Relaxed structures: P63mc CdSe(11-20) on P4/mmm TlAlF4(001)

1 cell of CdSe(11-20) on 4 of TlAlF4(001), with [1-100] along [010]; the film is strained by +2.8% and −3.4% in the plane and +0.7% along its normal. The learned potential PET-MAD placed the film on the substrate, for up to three pairs of terminations. DFT then relaxed up to 6 Å on each side of the interface, with the rest of the substrate held and the rest of the film rigid, and the same atoms of each slab alone.

The interface (12 Al, 22 Cd, 48 F, 22 Se and 12 Tl atoms), relaxed in r2SCAN+rVV10:
116
Lattice="0 7.2459 0 -7.2459 0 0 0 0 56" pbc="T T F"
Tl -7.242 0.002 7.183
Tl -3.619 3.625 7.183
F -5.442 1.823 8.072
F -1.806 1.79 8.073
F -5.429 5.413 8.073
F -1.819 5.446 8.072
F -5.143 0 9.836
F -7.244 1.495 9.846
Al -5.433 1.812 9.837
Al -1.81 1.812 9.837
F -3.621 2.133 9.829
F -1.52 3.623 9.836
F -3.621 5.118 9.846
Al -5.433 5.435 9.837
Al -1.81 5.435 9.837
F -7.244 5.756 9.829
F -2.109 0 9.871
F -5.732 3.623 9.871
F -5.422 1.8 11.604
F -1.814 1.827 11.604
F -1.799 5.423 11.604
F -5.437 5.45 11.604
Tl -3.623 0 12.974
Tl 0 0 12.974
Tl -3.623 3.623 12.974
Tl 0 3.623 12.974
F -5.434 1.812 14.333
F -1.812 1.812 14.333
F -5.434 5.434 14.333
F -1.812 5.434 14.333
F -5.434 0 16.105
F -1.812 0 16.105
Al -5.434 1.812 16.105
F -3.623 1.812 16.105
Al -1.812 1.812 16.105
F 0 1.812 16.105
F -5.434 3.623 16.105
F -1.812 3.623 16.105
Al -5.434 5.434 16.105
F -3.623 5.434 16.105
Al -1.812 5.434 16.105
F 0 5.434 16.105
F -5.434 1.812 17.877
F -1.812 1.812 17.877
F -5.434 5.434 17.877
F -1.812 5.434 17.877
Tl -3.623 0 19.236
Tl 0 0 19.236
Tl -3.623 3.623 19.236
Tl 0 3.623 19.236
F -1.852 1.691 20.611
F -5.409 1.921 20.609
F -5.451 5.324 20.593
F -1.777 5.553 20.593
F -5.745 0.001 22.205
F -2.124 3.629 22.194
F -0.03 2.134 22.324
F -3.639 5.749 22.328
F -3.654 1.503 22.407
Al -5.465 1.811 22.376
Al -1.839 1.822 22.376
F -0.015 5.13 22.384
Al -5.447 5.447 22.351
Al -1.826 5.431 22.351
F -5.183 3.633 22.494
F -1.56 7.245 22.503
F -5.536 1.704 24.126
F -1.844 1.946 24.126
F -1.871 5.313 24.112
F -5.444 5.565 24.111
Tl -7.035 3.752 24.992
Tl -3.41 7.139 24.989
Se -0.508 0.363 26.786
Se -4.131 3.288 26.783
Cd -5.343 1.06 27.309
Cd -1.721 2.589 27.316
Se -0.424 4.129 29.065
Cd -4.967 4.283 29.061
Cd -1.343 6.613 29.063
Se -4.048 6.769 29.062
Se -0.411 0.564 31.242
Se -4.036 3.089 31.242
Cd -4.992 0.622 31.28
Cd -1.369 3.028 31.281
Cd -4.981 4.23 33.427
Se -0.404 4.21 33.427
Se -4.027 6.689 33.427
Cd -1.357 6.669 33.427
Cd -4.981 0.607 35.606
Se -0.404 0.587 35.605
Cd -1.357 3.046 35.605
Se -4.027 3.066 35.606
Cd -4.981 4.23 37.784
Se -0.404 4.21 37.784
Se -4.027 6.689 37.784
Cd -1.357 6.669 37.784
Cd -4.981 0.607 39.963
Se -0.404 0.587 39.962
Cd -1.357 3.046 39.962
Se -4.027 3.066 39.962
Cd -4.981 4.23 42.141
Se -0.404 4.21 42.141
Se -4.027 6.689 42.141
Cd -1.357 6.669 42.141
Cd -5.013 0.621 44.275
Se -0.432 0.567 44.338
Cd -1.389 3.03 44.274
Se -4.055 3.086 44.337
Se -0.443 4.17 46.47
Se -4.065 6.728 46.47
Cd -4.991 4.248 46.557
Cd -1.365 6.65 46.558
Cd -5.392 1.034 48.127
Cd -1.768 2.617 48.128
Se -0.548 0.456 48.817
Se -4.171 3.195 48.815

The strained slab of P63mc CdSe(11-20) alone (22 Cd and 22 Se atoms), relaxed in r2SCAN+rVV10:
44
Lattice="0 7.2459 0 -7.2459 0 0 0 0 35.84" pbc="T T F"
Se -0.547 0.456 6.887
Se -4.17 3.194 6.889
Cd -5.391 1.033 7.577
Cd -1.767 2.617 7.575
Cd -4.99 4.248 9.147
Cd -1.365 6.65 9.146
Se -0.443 4.17 9.234
Se -4.064 6.728 9.234
Cd -5.013 0.621 11.429
Se -0.432 0.567 11.367
Cd -1.389 3.03 11.429
Se -4.055 3.085 11.367
Cd -4.981 4.23 13.563
Se -0.404 4.21 13.563
Se -4.027 6.689 13.563
Cd -1.357 6.669 13.563
Cd -4.981 0.607 15.742
Se -0.404 0.587 15.742
Cd -1.357 3.046 15.742
Se -4.027 3.066 15.742
Cd -4.981 4.23 17.92
Se -0.404 4.21 17.92
Se -4.027 6.689 17.92
Cd -1.357 6.669 17.92
Cd -4.981 0.607 20.099
Se -0.404 0.587 20.098
Cd -1.357 3.046 20.098
Se -4.027 3.066 20.099
Cd -4.981 4.23 22.277
Se -0.404 4.21 22.277
Se -4.027 6.689 22.277
Cd -1.357 6.669 22.277
Cd -5.013 0.621 24.411
Cd -1.389 3.03 24.41
Se -0.432 0.567 24.474
Se -4.055 3.086 24.474
Se -0.443 4.17 26.606
Se -4.065 6.728 26.606
Cd -4.991 4.248 26.693
Cd -1.365 6.65 26.694
Cd -5.392 1.034 28.263
Cd -1.768 2.617 28.265
Se -0.548 0.456 28.953
Se -4.171 3.195 28.951
